Relaxed surfaces of PdH (Fm-3m)

Miller indices refer to the conventional cell with roughly a = 4.1 Å. A slab's termination, or an adsorbate's site, needn't be the most stable one. Unless it was free, the lattice is the bulk crystal's, which may come from another functional.

A (111) slab (7 H and 7 Pd atoms), relaxed in r2SCAN with the first 6 atoms held:
14
Lattice="2.9 0 0 -1.45 2.5114 0 0 0 29.6707" pbc="T T F"
H 0 0 11.876
Pd 1.45 0.837 13.06
H 0 1.674 14.243
Pd 0 0 15.427
H 1.45 0.837 16.611
Pd 0 1.674 17.795
H 0 1.674 7.501
Pd 0 0 8.293
H 1.45 0.837 9.295
Pd 0 1.674 10.718
H 0 0 19.265
Pd 1.45 0.837 20.144
Pd 0 0 22.432
H 0 1.674 23.095
